Relaxed structures: Fm-3m Al(111) on I-42m Cu2CdSnTe4(101)

12 cells of Al(111) on 2 of Cu2CdSnTe4(101), with [2-31] along [11-1]; the film is strained by +3.7% and +0.7% in the plane and −1.6% along its normal. The learned potential PET-MAD placed the film on the substrate, for up to three pairs of terminations. DFT then relaxed up to 6 Å on each side of the interface, with the rest of the substrate held and the rest of the film rigid, and the same atoms of each slab alone.

The interface (Al72Cd8Cu16Sn8Te32), relaxed in r2SCAN+rVV10:
136
Lattice="-3.1068 6.9127 0 -9.3205 -6.9127 0 0 0 48" pbc="T T F"
Te -10.377 0.391 6.723
Te -4.164 0.391 6.723
Cu -5.933 -1.012 7.588
Cu -2.826 5.901 7.588
Cd -8.716 -4.82 8.282
Cd -5.61 2.093 8.282
Te -7.907 -2.07 8.591
Te -4.8 4.843 8.591
Cu -9.545 -0.042 9.117
Cu -3.331 -0.042 9.117
Te -7.81 1.739 10.023
Te -1.597 1.739 10.023
Sn -6.188 -2.861 10.643
Sn -3.082 4.052 10.643
Te -10.894 -0.603 11.244
Te -4.681 -0.603 11.244
Cu -9.32 -5.62 12.026
Cu -6.214 1.293 12.026
Te -7.755 -3.736 12.803
Te -4.648 3.177 12.803
Cd -9.32 -1.465 13.414
Cd -3.107 -1.465 13.414
Te -7.755 0.805 14.025
Te -1.541 0.805 14.025
Cu -6.214 -4.223 14.802
Cu -3.107 2.689 14.802
Te -10.886 -2.328 15.601
Te -4.673 -2.328 15.601
Sn -6.214 -0.069 16.189
Sn -3.107 6.844 16.189
Te -7.78 -4.722 16.778
Te -4.673 2.19 16.778
Cu -9.32 -2.827 17.577
Cu -6.214 4.086 17.577
Te -7.755 -0.943 18.354
Te -1.541 -0.943 18.354
Cd -9.321 1.327 18.965
Cd -3.107 1.327 18.965
Te -10.861 -3.315 19.576
Te -4.648 -3.315 19.576
Cu -6.214 -1.431 20.352
Cu -3.107 5.482 20.352
Te -10.886 0.465 21.152
Te -4.673 0.465 21.152
Sn -9.32 -4.189 21.74
Sn -6.214 2.724 21.74
Te -7.78 -1.93 22.328
Te -4.673 4.983 22.328
Cu -2.999 0.044 23.025
Cu -9.309 -0.028 23.105
Te -7.81 1.904 23.898
Te -1.544 1.926 23.936
Cd -6.265 -2.731 24.576
Cd -3.183 4.179 24.587
Te -4.6 -0.485 24.925
Te -10.835 -0.537 25.106
Cu -6.015 1.507 25.658
Cu -9.206 -5.495 25.831
Te -7.717 -3.68 26.84
Te -4.78 3.411 26.822
Sn -3.686 -1.548 27.383
Sn -9.596 -1.488 27.511
Te -7.124 0.315 27.748
Te -1.744 0.908 27.662
Al -7.222 -4.079 29.749
Al -4.849 -2.404 29.927
Al -2.801 2.221 29.936
Al -5.325 3.361 29.889
Al -9.475 -5.852 29.96
Al -9.807 -3.003 30.026
Al -7.42 -1.291 30.049
Al -10.092 -0.056 30.026
Al -5.075 0.514 30.03
Al -7.777 1.733 29.963
Al -3.018 5.076 30.025
Al -2.499 -0.714 30.077
Al -8.385 0.13 32.221
Al -6.093 1.838 32.244
Al -1.191 2.388 32.248
Al -7.883 -5.615 32.298
Al -5.592 -3.888 32.268
Al -8.144 -2.805 32.283
Al -3.261 -2.231 32.276
Al -10.718 -1.631 32.273
Al -5.821 -1.022 32.271
Al -0.878 -0.458 32.281
Al -3.456 0.696 32.298
Al -3.782 3.573 32.285
Al -8.851 -4.313 34.572
Al -6.521 -2.585 34.572
Al -9.11 -1.433 34.572
Al -4.191 -0.857 34.572
Al -11.699 -0.28 34.572
Al -6.78 0.296 34.572
Al -1.861 0.872 34.572
Al -9.369 1.448 34.572
Al -4.449 2.024 34.572
Al -7.039 3.176 34.572
Al -2.119 3.752 34.572
Al -4.708 4.904 34.572
Al -9.541 -5.849 36.832
Al -7.211 -4.121 36.832
Al -9.8 -2.969 36.832
Al -4.881 -2.393 36.832
Al -7.47 -1.241 36.832
Al -2.551 -0.665 36.832
Al -10.059 -0.088 36.832
Al -5.14 0.488 36.832
Al -7.729 1.64 36.832
Al -2.81 2.216 36.832
Al -5.399 3.368 36.832
Al -3.069 5.096 36.832
Al -7.891 -5.642 39.088
Al -5.561 -3.914 39.088
Al -8.15 -2.762 39.088
Al -3.231 -2.186 39.088
Al -10.739 -1.61 39.088
Al -5.82 -1.034 39.088
Al -0.901 -0.458 39.088
Al -8.409 0.118 39.088
Al -3.49 0.694 39.088
Al -6.079 1.846 39.088
Al -1.16 2.422 39.088
Al -3.749 3.574 39.088
Al -8.835 -4.295 41.375
Al -6.504 -2.567 41.375
Al -9.093 -1.414 41.375
Al -4.174 -0.838 41.375
Al -11.682 -0.262 41.375
Al -6.763 0.314 41.375
Al -1.844 0.89 41.375
Al -9.352 1.466 41.375
Al -4.433 2.042 41.375
Al -7.022 3.194 41.375
Al -2.103 3.77 41.375
Al -4.692 4.922 41.375

The strained slab of Fm-3m Al(111) alone (Al72), relaxed in r2SCAN+rVV10:
72
Lattice="-3.1068 6.9127 0 -9.3205 -6.9127 0 0 0 25.6" pbc="T T F"
Al -9.521 -5.847 7.109
Al -7.191 -4.119 7.109
Al -9.78 -2.966 7.109
Al -4.861 -2.39 7.109
Al -7.45 -1.238 7.109
Al -2.531 -0.662 7.109
Al -10.039 -0.086 7.109
Al -5.12 0.49 7.109
Al -7.709 1.642 7.109
Al -2.79 2.218 7.109
Al -5.379 3.37 7.109
Al -3.049 5.098 7.109
Al -7.868 -5.627 9.387
Al -5.538 -3.899 9.387
Al -8.127 -2.747 9.387
Al -3.207 -2.171 9.387
Al -10.716 -1.595 9.387
Al -5.797 -1.019 9.387
Al -0.877 -0.443 9.387
Al -8.386 0.133 9.387
Al -3.466 0.709 9.387
Al -6.055 1.861 9.387
Al -1.136 2.438 9.387
Al -3.725 3.59 9.387
Al -8.829 -4.29 11.67
Al -6.498 -2.562 11.67
Al -9.088 -1.41 11.67
Al -4.168 -0.834 11.67
Al -11.677 -0.258 11.67
Al -6.757 0.318 11.67
Al -1.838 0.894 11.67
Al -9.346 1.47 11.67
Al -4.427 2.046 11.67
Al -7.016 3.198 11.67
Al -2.097 3.774 11.67
Al -4.686 4.926 11.67
Al -9.519 -5.827 13.93
Al -7.189 -4.099 13.93
Al -9.778 -2.946 13.93
Al -4.859 -2.37 13.93
Al -7.448 -1.218 13.93
Al -2.529 -0.642 13.93
Al -10.037 -0.066 13.93
Al -5.118 0.51 13.93
Al -7.707 1.662 13.93
Al -2.788 2.238 13.93
Al -5.377 3.39 13.93
Al -3.046 5.118 13.93
Al -7.869 -5.62 16.186
Al -5.539 -3.892 16.186
Al -8.128 -2.74 16.186
Al -3.209 -2.164 16.186
Al -10.717 -1.588 16.186
Al -5.798 -1.012 16.186
Al -0.878 -0.436 16.186
Al -8.387 0.14 16.186
Al -3.467 0.716 16.186
Al -6.056 1.869 16.186
Al -1.137 2.445 16.186
Al -3.726 3.597 16.186
Al -8.812 -4.272 18.473
Al -6.482 -2.544 18.473
Al -9.071 -1.392 18.473
Al -4.152 -0.816 18.473
Al -11.66 -0.24 18.473
Al -6.741 0.336 18.473
Al -1.822 0.912 18.473
Al -9.33 1.488 18.473
Al -4.411 2.064 18.473
Al -7 3.216 18.473
Al -2.081 3.792 18.473
Al -4.67 4.945 18.473

The interface (Al72Cd8Cu16Sn8Te32), relaxed in r2SCAN+rVV10:
136
Lattice="-3.1068 6.9127 0 -9.3205 -6.9127 0 0 0 48" pbc="T T F"
Te -7.953 1.602 6.915
Te -1.74 1.602 6.915
Te -10.712 -0.625 7.739
Te -4.498 -0.625 7.739
Sn -5.81 -3.057 7.98
Sn -2.703 3.855 7.98
Cu -9.253 -5.799 8.737
Cu -6.146 1.114 8.737
Te -7.888 -3.772 9.644
Te -4.781 3.14 9.644
Cd -9.384 -1.401 10.145
Cd -3.17 -1.401 10.145
Te -7.711 0.783 10.784
Te -1.497 0.783 10.784
Cu -6.203 -4.242 11.557
Cu -3.097 2.671 11.557
Te -10.886 -2.328 12.381
Te -4.673 -2.328 12.381
Sn -6.214 -0.069 12.97
Sn -3.107 6.844 12.97
Te -7.78 -4.722 13.558
Te -4.673 2.19 13.558
Cu -9.32 -2.827 14.357
Cu -6.214 4.086 14.357
Te -7.755 -0.943 15.134
Te -1.541 -0.943 15.134
Cd -9.321 1.327 15.745
Cd -3.107 1.327 15.745
Te -10.861 -3.315 16.356
Te -4.648 -3.315 16.356
Cu -6.214 -1.431 17.133
Cu -3.107 5.482 17.133
Te -10.886 0.465 17.932
Te -4.673 0.465 17.932
Sn -9.32 -4.189 18.52
Sn -6.214 2.724 18.52
Te -7.78 -1.93 19.109
Te -4.673 4.983 19.109
Cu -9.32 -0.034 19.908
Cu -3.107 -0.034 19.908
Te -7.755 1.85 20.685
Te -1.541 1.85 20.685
Cd -6.214 -2.793 21.296
Cd -3.107 4.12 21.296
Te -10.861 -0.522 21.907
Te -4.648 -0.522 21.907
Cu -9.321 -5.551 22.683
Cu -6.214 1.362 22.683
Te -7.829 -3.626 23.441
Te -4.683 3.262 23.449
Sn -9.369 -1.374 24.099
Sn -3.078 -1.352 24.058
Te -7.773 0.856 24.657
Te -1.471 0.831 24.759
Cu -6.125 -4.062 25.256
Cu -3.02 2.788 25.328
Te -4.819 -2.054 26.129
Te -10.971 -2.182 26.271
Cd -6.644 0.061 27.129
Te -4.706 2.287 27.241
Cd -0.479 -0.054 27.328
Te -7.456 -4.765 27.402
Cu -9.757 -3.618 27.997
Cu -6.461 4.013 28.003
Al -6.981 -0.423 29.745
Al -2.007 0.15 29.735
Al -6.711 -3.248 29.768
Al -9.279 -2.039 29.847
Al -4.37 -1.568 29.796
Al -11.869 -1.002 29.845
Al -9.565 0.752 29.75
Al -4.534 1.273 29.76
Al -7.254 2.485 29.838
Al -2.244 3.079 29.755
Al -4.818 4.208 29.81
Al -9.061 -5.029 29.886
Al -6.243 1.116 32.031
Al -3.941 2.826 32.034
Al -8.317 -3.476 32.08
Al -10.903 -2.354 32.091
Al -5.974 -1.753 32.091
Al -8.555 -0.585 32.096
Al -3.656 -0.061 32.091
Al -11.145 0.544 32.107
Al -1.36 1.692 32.097
Al -8.865 2.288 32.07
Al -6.508 4.004 32.101
Al -4.191 5.756 32.058
Al -7.361 -4.821 34.381
Al -9.95 -3.668 34.381
Al -5.031 -3.092 34.381
Al -7.62 -1.94 34.381
Al -2.701 -1.364 34.381
Al -10.209 -0.788 34.381
Al -5.29 -0.212 34.381
Al -0.371 0.364 34.381
Al -7.879 0.94 34.381
Al -2.96 1.516 34.381
Al -5.549 2.668 34.381
Al -3.219 4.396 34.381
Al -9.001 -5.013 36.641
Al -6.671 -3.284 36.641
Al -9.26 -2.132 36.641
Al -4.341 -1.556 36.641
Al -11.849 -0.98 36.641
Al -6.93 -0.404 36.641
Al -2.011 0.172 36.641
Al -9.519 0.748 36.641
Al -4.6 1.324 36.641
Al -7.189 2.476 36.641
Al -2.269 3.052 36.641
Al -4.859 4.204 36.641
Al -8.321 -3.491 38.897
Al -10.91 -2.339 38.897
Al -5.991 -1.763 38.897
Al -8.58 -0.611 38.897
Al -3.661 -0.035 38.897
Al -11.169 0.541 38.897
Al -6.25 1.117 38.897
Al -1.331 1.694 38.897
Al -8.839 2.27 38.897
Al -3.92 2.846 38.897
Al -6.509 3.998 38.897
Al -4.179 5.726 38.897
Al -7.378 -4.839 41.184
Al -9.967 -3.687 41.184
Al -5.048 -3.111 41.184
Al -7.636 -1.958 41.184
Al -2.717 -1.382 41.184
Al -10.226 -0.806 41.184
Al -5.306 -0.23 41.184
Al -0.387 0.346 41.184
Al -7.896 0.922 41.184
Al -2.976 1.498 41.184
Al -5.565 2.65 41.184
Al -3.235 4.378 41.184
